Relaxed structures: C2/c BiVO4(010) on F-43m ZnS(110)

3 cells of BiVO4(010) on 4 of ZnS(110), with [102] along [1-10]; the film is strained by +5.0% and −1.0% in the plane and −1.4% along its normal. The learned potential PET-MAD placed the film on the substrate, for up to three pairs of terminations. DFT then relaxed up to 6 Å on each side of the interface, with the rest of the substrate held and the rest of the film rigid, and the same atoms of each slab alone.

The interface (24 Bi, 96 O, 40 S, 24 V and 40 Zn atoms), relaxed in r2SCAN+rVV10:
224
Lattice="-7.595 0 0 -3.7975 -10.7409 0 0 0 56" pbc="T T F"
S -7.597 -6.62 7.599
S -3.799 -6.62 7.599
S -7.597 -1.25 7.599
S -3.799 -1.25 7.599
Zn -9.497 -7.673 8.164
Zn -5.699 -7.673 8.164
Zn -5.699 -2.303 8.164
Zn -1.902 -2.303 8.164
Zn -7.593 -5.375 9.539
Zn -3.796 -5.375 9.539
Zn -7.593 -0.004 9.539
Zn -3.796 -0.004 9.539
S -9.493 -9.398 9.641
S -5.695 -9.398 9.641
S -5.695 -4.027 9.641
S -1.898 -4.027 9.641
Zn -9.493 -8.045 11.547
Zn -5.695 -8.045 11.547
S -7.594 -6.694 11.498
S -3.796 -6.694 11.498
Zn -5.695 -2.675 11.547
Zn -1.898 -2.675 11.547
S -7.594 -1.323 11.498
S -3.796 -1.323 11.498
S -9.494 -9.398 13.418
S -5.696 -9.398 13.418
Zn -7.595 -5.37 13.418
Zn -3.798 -5.37 13.418
S -5.696 -4.028 13.418
S -1.899 -4.028 13.418
Zn -3.798 0 13.418
Zn 0 0 13.418
Zn -9.494 -8.056 15.316
Zn -5.696 -8.056 15.316
S -7.595 -6.713 15.316
S -3.798 -6.713 15.316
Zn -5.696 -2.685 15.316
Zn -1.899 -2.685 15.316
S -7.595 -1.343 15.316
S -3.798 -1.343 15.316
S -9.494 -9.398 17.215
S -5.696 -9.398 17.215
Zn -7.595 -5.37 17.215
Zn -3.798 -5.37 17.215
S -5.696 -4.028 17.215
S -1.899 -4.028 17.215
Zn -3.798 0 17.215
Zn 0 0 17.215
Zn -9.494 -8.056 19.114
Zn -5.696 -8.056 19.114
S -7.595 -6.713 19.114
S -3.798 -6.713 19.114
Zn -5.696 -2.685 19.114
Zn -1.899 -2.685 19.114
S -7.595 -1.343 19.114
S -3.798 -1.343 19.114
Zn -7.607 -10.656 20.958
Zn -3.801 -10.655 20.951
S -9.503 -9.321 21.035
Zn -7.585 -5.435 21.044
S -5.693 -4.104 20.977
S -1.895 -4.097 20.976
S -5.702 -9.324 21.085
Zn -3.802 -5.452 21.074
Zn -1.875 -2.573 22.707
S -3.86 -1.404 22.718
Zn -5.733 -2.747 22.835
S -7.535 -1.328 22.767
Zn -9.491 -7.997 22.964
S -7.577 -6.711 23.018
S -3.819 -6.694 23.099
Zn -5.702 -8.151 23.178
Zn -7.795 -5.073 24.626
Zn -3.749 -4.914 24.623
Zn -3.837 -0.213 24.641
S -1.914 -3.545 24.743
Zn -7.448 -0.031 24.654
S -9.366 -9.448 24.776
S -5.816 -3.916 24.85
S -5.691 -9.784 24.898
O -4.246 -1.369 26.288
O -7.112 -1.023 26.399
O -6.416 -7.416 26.475
O -8.443 -5.708 26.482
O -3.831 -8.377 26.726
O -3.54 -5.124 26.683
V -5.647 -1.303 27.262
Bi -9.393 -8.486 27.433
V -5.41 -8.311 27.398
Bi -1.802 -1.324 27.396
V -2.001 -5.07 27.496
Bi -5.646 -5.008 27.596
O -6.077 -9.858 28.141
O -9.151 -10.616 28.24
O -1.427 -3.519 28.184
O -5.902 -2.734 28.2
O -5.165 -7.047 28.634
O -9.752 -6.35 28.636
O -3.248 -1.685 29.168
O -0.419 -0.966 29.183
O -3.23 -8.866 29.341
O -4.138 -4.513 29.269
O -7.827 -8.101 29.417
O -7.134 -5.243 29.417
Bi -7.335 -10.203 30.102
V -3.679 -3.083 30.148
V -3.737 -10.302 30.162
Bi -7.666 -3.137 30.197
Bi -3.684 -6.734 30.29
V -7.483 -6.69 30.359
O -5.184 -9.834 31.008
O -2.23 -3.539 31.01
O -4.99 -2.681 31.098
O -6.251 -0.008 31.126
O -6.107 -7.072 31.283
O -8.864 -6.318 31.275
O -8.025 -8.917 32.236
O -3.172 -8.069 32.224
O -4.227 -5.336 32.236
O -6.969 -4.489 32.224
O -8.025 -1.756 32.236
O -3.172 -0.908 32.224
V -9.407 -8.496 33.145
V -5.609 -4.916 33.145
V -1.812 -1.336 33.145
Bi -5.628 -8.495 33.171
Bi -1.831 -4.915 33.171
Bi -5.628 -1.335 33.171
O -5.216 -10.651 34.087
O -9.813 -9.922 34.082
O -9.014 -7.071 34.087
O -6.016 -6.341 34.082
O -5.216 -3.491 34.087
O -2.218 -2.761 34.082
O -7.12 -8.86 34.995
O -4.115 -8.128 35.002
O -3.322 -5.28 34.995
O -7.913 -4.548 35.002
O -7.12 -1.7 34.995
O -4.115 -0.968 35.002
V -7.51 -10.285 35.94
Bi -3.725 -10.282 35.907
Bi -7.523 -6.702 35.907
V -3.712 -6.705 35.94
V -7.51 -3.124 35.94
Bi -3.725 -3.121 35.907
O -6.131 -10.705 36.851
O -8.876 -9.857 36.856
O -9.928 -7.125 36.851
O -5.079 -6.276 36.856
O -6.131 -3.544 36.851
O -1.281 -2.696 36.856
O -4.227 -8.917 37.94
O -6.969 -8.069 37.928
O -8.025 -5.336 37.94
O -3.172 -4.489 37.928
O -4.227 -1.756 37.94
O -6.969 -0.908 37.928
V -5.609 -8.496 38.849
V -1.812 -4.916 38.849
V -5.609 -1.336 38.849
Bi -9.426 -8.495 38.874
Bi -5.628 -4.915 38.874
Bi -1.831 -1.335 38.874
O -9.014 -10.651 39.791
O -6.016 -9.922 39.785
O -5.216 -7.071 39.791
O -9.813 -6.341 39.785
O -1.419 -3.491 39.791
O -6.016 -2.761 39.785
O -3.322 -8.86 40.698
O -7.913 -8.128 40.705
O -7.12 -5.28 40.698
O -4.115 -4.548 40.705
O -3.322 -1.7 40.698
O -7.913 -0.968 40.705
Bi -7.523 -10.282 41.61
V -3.712 -10.285 41.643
V -7.51 -6.705 41.643
Bi -3.725 -6.702 41.61
Bi -7.523 -3.121 41.61
V -3.713 -3.124 41.643
O -9.928 -10.705 42.554
O -5.079 -9.857 42.559
O -6.131 -7.125 42.554
O -8.876 -6.276 42.559
O -2.333 -3.544 42.554
O -5.079 -2.696 42.559
O -8.046 -8.908 43.615
O -4.248 -5.327 43.615
O -8.046 -1.747 43.615
O -3.189 -8.072 43.679
O -6.987 -4.491 43.679
O -3.189 -0.911 43.679
V -9.4 -8.518 44.545
V -5.603 -4.937 44.545
V -1.805 -1.357 44.545
Bi -5.597 -8.467 44.614
Bi -1.8 -4.886 44.614
Bi -5.597 -1.306 44.614
O -5.176 -10.635 45.484
O -9.816 -9.916 45.483
O -8.973 -7.055 45.484
O -6.019 -6.336 45.483
O -5.176 -3.474 45.484
O -2.221 -2.756 45.483
O -7.153 -8.837 46.331
O -3.356 -5.257 46.331
O -7.153 -1.677 46.331
O -4.196 -8.243 46.493
O -7.994 -4.663 46.493
O -4.196 -1.083 46.493
Bi -3.906 -10.367 47.257
V -7.427 -10.305 47.316
Bi -7.704 -6.786 47.257
V -3.63 -6.725 47.316
Bi -3.906 -3.206 47.257
V -7.427 -3.144 47.316
O -5.954 -10.601 48.132
O -9.752 -7.021 48.132
O -5.954 -3.44 48.132
O -8.55 -9.897 48.395
O -4.752 -6.316 48.395
O -8.55 -2.736 48.395

The strained slab of C2/c BiVO4(010) alone (24 Bi, 96 O and 24 V atoms), relaxed in r2SCAN+rVV10:
144
Lattice="-7.595 0 0 -3.7975 -10.7409 0 0 0 35.84" pbc="T T F"
O -6.653 -8.093 6.928
O -2.856 -4.513 6.928
O -6.653 -0.932 6.928
O -4.055 -8.81 7.188
O -7.853 -5.23 7.188
O -4.055 -1.649 7.188
V -5.528 -8.511 7.999
V -9.326 -4.931 7.999
V -5.528 -1.351 7.999
Bi -9.602 -8.572 8.057
Bi -5.805 -4.992 8.056
Bi -2.007 -1.412 8.057
O -6.1 -10.033 8.819
O -2.303 -6.452 8.82
O -6.1 -2.872 8.819
O -9.052 -10.621 8.985
O -5.254 -7.041 8.984
O -1.457 -3.461 8.984
O -3.273 -8.841 9.831
O -7.924 -8.123 9.826
O -7.07 -5.261 9.83
O -4.127 -4.543 9.826
O -3.273 -1.68 9.831
O -7.924 -0.962 9.826
Bi -7.496 -10.256 10.697
Bi -3.699 -6.676 10.697
Bi -7.497 -3.096 10.697
V -3.704 -10.304 10.765
V -7.501 -6.724 10.764
V -3.704 -3.144 10.765
O -5.09 -9.858 11.628
O -8.887 -6.278 11.628
O -5.09 -2.698 11.628
O -9.949 -10.702 11.699
O -6.151 -7.122 11.699
O -2.354 -3.542 11.699
O -8.03 -8.915 12.763
O -3.177 -8.067 12.752
O -4.233 -5.335 12.763
O -6.975 -4.487 12.752
O -8.03 -1.754 12.763
O -3.178 -0.907 12.752
V -9.413 -8.495 13.672
Bi -5.634 -8.494 13.698
V -5.615 -4.915 13.672
Bi -1.837 -4.913 13.698
Bi -5.634 -1.333 13.698
V -1.818 -1.334 13.672
O -5.222 -10.65 14.614
O -9.819 -9.92 14.609
O -9.019 -7.069 14.614
O -6.021 -6.34 14.609
O -5.222 -3.489 14.614
O -2.224 -2.76 14.609
O -7.125 -8.859 15.522
O -4.121 -8.127 15.528
O -3.328 -5.278 15.522
O -7.919 -4.546 15.528
O -7.125 -1.698 15.522
O -4.121 -0.966 15.528
Bi -3.731 -10.28 16.434
Bi -7.529 -6.7 16.434
Bi -3.731 -3.12 16.434
V -7.516 -10.283 16.467
V -3.718 -6.703 16.467
V -7.516 -3.123 16.467
O -6.136 -10.703 17.378
O -8.882 -9.855 17.383
O -9.934 -7.123 17.378
O -5.084 -6.275 17.383
O -6.136 -3.543 17.378
O -1.287 -2.694 17.383
O -4.233 -8.915 18.466
O -6.975 -8.067 18.454
O -8.03 -5.335 18.466
O -3.178 -4.487 18.454
O -4.233 -1.754 18.466
O -6.975 -0.907 18.454
Bi -9.431 -8.494 19.401
V -5.615 -8.495 19.375
Bi -5.634 -4.913 19.401
V -1.818 -4.915 19.375
V -5.615 -1.334 19.375
Bi -1.837 -1.333 19.401
O -9.019 -10.65 20.317
O -6.021 -9.92 20.312
O -5.222 -7.069 20.317
O -9.819 -6.34 20.312
O -1.424 -3.489 20.317
O -6.021 -2.76 20.312
O -3.328 -8.859 21.225
O -7.919 -8.127 21.232
O -7.125 -5.278 21.225
O -4.121 -4.546 21.232
O -3.328 -1.698 21.225
O -7.919 -0.966 21.232
Bi -7.529 -10.28 22.137
Bi -3.731 -6.7 22.137
Bi -7.529 -3.12 22.137
V -3.718 -10.283 22.17
V -7.516 -6.703 22.17
V -3.718 -3.123 22.17
O -9.934 -10.703 23.081
O -5.084 -9.855 23.086
O -6.136 -7.123 23.081
O -8.882 -6.275 23.086
O -2.339 -3.543 23.081
O -5.084 -2.694 23.086
O -8.051 -8.906 24.142
O -4.254 -5.326 24.142
O -8.051 -1.745 24.142
O -3.195 -8.07 24.206
O -6.992 -4.49 24.206
O -3.195 -0.909 24.206
V -9.406 -8.516 25.072
Bi -5.603 -8.465 25.141
V -5.608 -4.936 25.072
Bi -1.805 -4.885 25.141
V -1.811 -1.355 25.072
Bi -5.603 -1.304 25.141
O -5.181 -10.633 26.011
O -9.822 -9.915 26.01
O -8.979 -7.053 26.011
O -6.024 -6.334 26.01
O -5.181 -3.473 26.011
O -2.227 -2.754 26.01
O -7.159 -8.836 26.858
O -3.361 -5.255 26.858
O -7.159 -1.675 26.858
O -4.202 -8.242 27.02
O -7.999 -4.661 27.02
O -4.202 -1.081 27.02
Bi -3.912 -10.365 27.784
V -7.433 -10.303 27.843
Bi -7.71 -6.785 27.784
V -3.635 -6.723 27.843
Bi -3.912 -3.204 27.784
V -7.433 -3.143 27.843
O -5.96 -10.599 28.659
O -9.757 -7.019 28.659
O -5.96 -3.439 28.659
O -8.556 -9.895 28.922
O -4.758 -6.315 28.922
O -8.556 -2.734 28.922

The interface (24 Bi, 96 O, 40 S, 24 V and 40 Zn atoms), relaxed in r2SCAN+rVV10:
224
Lattice="-7.595 0 0 -3.7975 -10.7409 0 0 0 56" pbc="T T F"
S -7.597 -6.62 7.617
S -3.799 -6.62 7.617
S -7.597 -1.25 7.617
S -3.799 -1.25 7.617
Zn -9.497 -7.673 8.182
Zn -5.699 -7.673 8.182
Zn -5.699 -2.303 8.182
Zn -1.902 -2.303 8.182
Zn -7.593 -5.375 9.557
Zn -3.796 -5.375 9.557
Zn -7.593 -0.004 9.557
Zn -3.796 -0.004 9.557
S -9.493 -9.398 9.658
S -5.695 -9.398 9.658
S -5.695 -4.027 9.658
S -1.898 -4.027 9.658
S -7.594 -6.694 11.515
S -3.796 -6.694 11.515
S -7.594 -1.323 11.515
S -3.796 -1.323 11.515
Zn -9.493 -8.045 11.565
Zn -5.695 -8.045 11.565
Zn -5.695 -2.675 11.565
Zn -1.898 -2.675 11.565
S -9.494 -9.398 13.435
S -5.696 -9.398 13.435
Zn -7.595 -5.37 13.435
Zn -3.798 -5.37 13.435
S -5.696 -4.028 13.435
S -1.899 -4.028 13.435
Zn -3.798 0 13.435
Zn 0 0 13.435
Zn -9.494 -8.056 15.334
Zn -5.696 -8.056 15.334
S -7.595 -6.713 15.334
S -3.798 -6.713 15.334
Zn -5.696 -2.685 15.334
Zn -1.899 -2.685 15.334
S -7.595 -1.343 15.334
S -3.798 -1.343 15.334
S -9.494 -9.398 17.233
S -5.696 -9.398 17.233
Zn -7.595 -5.37 17.233
Zn -3.798 -5.37 17.233
S -5.696 -4.028 17.233
S -1.899 -4.028 17.233
Zn -3.798 0 17.233
Zn 0 0 17.233
Zn -9.494 -8.056 19.131
Zn -5.696 -8.056 19.131
S -7.595 -6.713 19.131
S -3.798 -6.713 19.131
Zn -5.696 -2.685 19.131
Zn -1.899 -2.685 19.131
S -7.595 -1.343 19.131
S -3.798 -1.343 19.131
Zn -7.589 -10.655 20.968
Zn -3.808 -10.671 20.965
S -5.694 -4.088 20.992
S -1.903 -4.09 21.022
S -9.493 -9.333 21.061
S -5.702 -9.318 21.069
Zn -7.596 -5.437 21.101
Zn -3.799 -5.426 21.055
S -7.625 -1.455 22.725
Zn -5.631 -2.639 22.791
S -3.772 -1.306 22.796
Zn -1.977 -2.703 22.878
S -3.797 -6.771 22.98
Zn -9.448 -8.086 23.091
Zn -5.742 -8.066 23.088
S -7.6 -6.616 23.167
Zn -3.82 -10.555 24.227
Zn -3.9 -5.23 24.623
Zn -3.728 -0.04 24.713
S -9.496 -9.601 24.823
Zn -7.548 -4.83 24.767
S -5.572 -3.688 24.791
S -5.647 -9.471 24.922
S -2.061 -3.843 24.901
O -3.996 -5.596 26.647
O -3.519 -1.04 26.583
O -7.704 -1.994 26.734
O -7.395 -4.85 26.804
O -3.497 -8.195 26.909
O -7.793 -9.227 27.052
Bi -3.575 -3.279 27.352
V -7.593 -3.35 27.679
V -7.561 -10.614 27.85
Bi -3.737 -10.463 27.758
V -3.805 -6.859 27.781
Bi -7.618 -6.908 27.866
O -1.605 -3.583 28.442
O -5.414 -0.195 28.529
O -5.391 -7.184 28.572
O -9.839 -6.518 28.608
O -5.999 -10.287 28.679
O -6.199 -3.137 28.667
O -3.398 -1.809 29.382
O -3.379 -9.058 29.548
O -4.244 -4.774 29.497
O -7.946 -1.119 29.54
O -8.042 -8.364 29.618
O -7.278 -5.56 29.58
V -5.714 -5.126 30.342
V -1.94 -1.437 30.286
Bi -1.986 -5.063 30.425
Bi -5.748 -1.607 30.384
V -9.529 -8.681 30.465
Bi -5.712 -8.695 30.482
O -6.107 -3.789 31.347
O -1.581 -2.801 31.253
O -2.345 -0.138 31.347
O -9.165 -10.053 31.404
O -9.936 -7.282 31.382
O -5.315 -6.463 31.351
O -4.227 -9.048 32.33
O -7.231 -8.316 32.323
O -8.025 -5.468 32.33
O -3.434 -4.735 32.323
O -4.227 -1.887 32.33
O -7.231 -1.155 32.323
Bi -7.634 -10.474 33.235
Bi -3.837 -6.894 33.235
Bi -7.635 -3.314 33.235
V -3.824 -10.472 33.268
V -7.622 -6.891 33.268
V -3.824 -3.311 33.268
O -10.04 -10.051 34.179
O -8.988 -7.319 34.184
O -6.243 -6.471 34.179
O -5.19 -3.739 34.184
O -2.445 -2.891 34.179
O -1.393 -0.159 34.184
O -7.081 -9.107 35.255
O -4.339 -8.259 35.267
O -3.283 -5.527 35.255
O -8.136 -4.679 35.267
O -7.081 -1.946 35.255
O -4.339 -1.099 35.267
Bi -9.537 -8.681 36.202
V -5.721 -8.68 36.176
Bi -5.74 -5.101 36.202
V -1.923 -5.099 36.176
V -5.721 -1.519 36.176
Bi -1.942 -1.52 36.202
O -5.328 -10.105 37.118
O -6.127 -7.254 37.113
O -9.125 -6.525 37.118
O -2.33 -3.674 37.113
O -5.328 -2.944 37.118
O -6.127 -0.094 37.113
O -8.025 -9.048 38.033
O -3.434 -8.316 38.026
O -4.227 -5.468 38.033
O -7.231 -4.735 38.026
O -8.025 -1.887 38.033
O -3.434 -1.155 38.026
Bi -3.837 -10.474 38.938
Bi -7.635 -6.894 38.938
Bi -3.837 -3.314 38.938
V -7.622 -10.472 38.971
V -3.824 -6.891 38.971
V -7.622 -3.311 38.971
O -6.242 -10.051 39.882
O -5.19 -7.319 39.887
O -2.445 -6.471 39.882
O -1.393 -3.739 39.887
O -6.243 -2.891 39.882
O -5.19 -0.159 39.887
O -3.283 -9.107 40.959
O -8.136 -8.259 40.97
O -7.081 -5.527 40.959
O -4.339 -4.679 40.97
O -3.284 -1.946 40.959
O -0.541 -1.099 40.97
V -9.519 -8.68 41.88
Bi -5.74 -8.681 41.905
V -5.721 -5.099 41.88
Bi -1.942 -5.101 41.905
Bi -5.74 -1.52 41.905
V -1.923 -1.519 41.88
O -9.125 -10.105 42.821
O -9.925 -7.254 42.816
O -5.328 -6.525 42.821
O -6.127 -3.674 42.816
O -1.53 -2.944 42.821
O -2.33 -0.094 42.816
O -4.218 -9.132 43.803
O -7.232 -8.242 43.8
O -8.016 -5.552 43.803
O -3.435 -4.661 43.8
O -4.218 -1.971 43.803
O -7.232 -1.081 43.8
Bi -7.622 -10.476 44.747
Bi -3.824 -6.896 44.747
Bi -7.622 -3.315 44.747
V -3.83 -10.476 44.778
V -7.627 -6.896 44.778
V -3.83 -3.315 44.778
O -9.908 -10.108 45.612
O -9.141 -7.264 45.609
O -6.11 -6.528 45.612
O -5.343 -3.684 45.609
O -2.313 -2.948 45.612
O -1.546 -0.104 45.609
O -7.31 -8.987 46.572
O -4.141 -8.391 46.584
O -3.513 -5.407 46.572
O -7.939 -4.81 46.584
O -7.311 -1.827 46.572
O -4.141 -1.23 46.584
Bi -9.535 -8.697 47.382
V -5.733 -8.683 47.422
Bi -5.738 -5.117 47.382
V -1.936 -5.102 47.422
V -5.733 -1.522 47.422
Bi -1.94 -1.537 47.382
O -5.51 -10.009 48.384
O -5.967 -7.336 48.368
O -9.307 -6.429 48.384
O -2.169 -3.756 48.368
O -5.51 -2.848 48.384
O -5.967 -0.175 48.368

The strained slab of C2/c BiVO4(010) alone (24 Bi, 96 O and 24 V atoms), relaxed in r2SCAN+rVV10:
144
Lattice="-7.595 0 0 -3.7975 -10.7409 0 0 0 35.84" pbc="T T F"
O -3.562 -8.213 7.108
O -7.358 -4.633 7.108
O -3.56 -1.051 7.108
O -7.819 -9.121 7.173
O -4.02 -5.541 7.173
O -7.818 -1.961 7.173
Bi -3.833 -10.566 8.135
V -7.615 -10.507 8.091
Bi -7.631 -6.985 8.135
V -3.818 -6.927 8.091
Bi -3.832 -3.405 8.135
V -7.615 -3.348 8.092
O -5.419 -7.26 8.904
O -1.622 -3.681 8.903
O -5.42 -0.101 8.903
O -6.045 -10.245 8.973
O -9.843 -6.666 8.973
O -6.046 -3.086 8.974
O -3.433 -9.091 9.907
O -7.986 -8.342 9.898
O -7.231 -5.51 9.907
O -4.188 -4.761 9.898
O -3.432 -1.93 9.907
O -7.986 -1.181 9.898
V -9.527 -8.697 10.728
V -5.729 -5.117 10.728
V -1.931 -1.537 10.728
Bi -5.721 -8.713 10.763
Bi -1.924 -5.133 10.763
Bi -5.722 -1.552 10.763
O -9.124 -10.043 11.695
O -9.909 -7.362 11.717
O -5.327 -6.463 11.695
O -6.112 -3.782 11.717
O -1.529 -2.883 11.695
O -2.314 -0.201 11.717
O -4.215 -9.07 12.699
O -7.22 -8.338 12.692
O -8.013 -5.49 12.699
O -3.422 -4.758 12.692
O -4.215 -1.909 12.699
O -7.22 -1.177 12.692
Bi -7.623 -10.496 13.605
V -3.812 -10.494 13.638
V -7.61 -6.913 13.638
Bi -3.825 -6.916 13.605
Bi -7.623 -3.336 13.605
V -3.812 -3.333 13.638
O -10.028 -10.073 14.548
O -6.231 -6.493 14.548
O -2.433 -2.913 14.548
O -8.976 -7.342 14.553
O -5.179 -3.761 14.553
O -1.381 -0.181 14.553
O -7.069 -9.129 15.625
O -4.327 -8.282 15.637
O -3.272 -5.549 15.625
O -8.125 -4.701 15.637
O -7.069 -1.969 15.625
O -4.327 -1.121 15.637
V -5.709 -8.702 16.546
V -1.912 -5.121 16.546
V -5.709 -1.541 16.546
Bi -9.526 -8.703 16.572
Bi -5.728 -5.123 16.572
Bi -1.931 -1.542 16.572
O -5.316 -10.127 17.488
O -6.116 -7.277 17.483
O -9.114 -6.547 17.488
O -2.318 -3.696 17.483
O -5.316 -2.966 17.488
O -6.116 -0.116 17.483
O -8.013 -9.07 18.402
O -3.422 -8.338 18.395
O -4.215 -5.49 18.402
O -7.22 -4.758 18.395
O -8.013 -1.909 18.402
O -3.422 -1.177 18.395
V -7.61 -10.494 19.341
Bi -3.825 -10.497 19.308
Bi -7.623 -6.916 19.308
V -3.812 -6.913 19.341
V -7.61 -3.333 19.341
Bi -3.825 -3.336 19.308
O -6.231 -10.073 20.251
O -5.179 -7.342 20.257
O -2.433 -6.493 20.251
O -1.381 -3.761 20.257
O -6.231 -2.913 20.251
O -5.179 -0.181 20.257
O -3.272 -9.129 21.328
O -8.125 -8.282 21.34
O -7.069 -5.549 21.328
O -4.327 -4.701 21.34
O -3.272 -1.969 21.328
O -0.53 -1.121 21.34
V -9.507 -8.702 22.249
V -5.709 -5.121 22.249
V -1.912 -1.541 22.249
Bi -5.728 -8.703 22.275
Bi -1.931 -5.123 22.275
Bi -5.728 -1.542 22.275
O -9.114 -10.127 23.191
O -9.913 -7.277 23.186
O -5.316 -6.547 23.191
O -6.116 -3.696 23.186
O -1.519 -2.966 23.191
O -2.318 -0.116 23.186
O -4.207 -9.154 24.172
O -7.221 -8.264 24.17
O -8.004 -5.574 24.172
O -3.423 -4.684 24.17
O -4.207 -1.994 24.172
O -7.221 -1.103 24.17
Bi -7.61 -10.498 25.117
V -3.818 -10.498 25.147
V -7.616 -6.918 25.147
Bi -3.813 -6.918 25.117
Bi -7.61 -3.337 25.117
V -3.818 -3.337 25.147
O -9.896 -10.131 25.982
O -9.129 -7.287 25.978
O -6.099 -6.55 25.982
O -5.332 -3.706 25.978
O -2.301 -2.97 25.982
O -1.534 -0.126 25.978
O -7.299 -9.01 26.942
O -3.501 -5.429 26.942
O -7.299 -1.849 26.942
O -4.13 -8.413 26.953
O -7.927 -4.832 26.953
O -4.13 -1.252 26.953
Bi -9.524 -8.72 27.752
V -5.721 -8.705 27.792
Bi -5.726 -5.139 27.752
V -1.924 -5.125 27.792
Bi -1.929 -1.559 27.752
V -5.721 -1.544 27.792
O -5.955 -7.358 28.738
O -2.158 -3.778 28.738
O -5.955 -0.198 28.738
O -5.498 -10.031 28.753
O -9.296 -6.451 28.753
O -5.498 -2.87 28.753
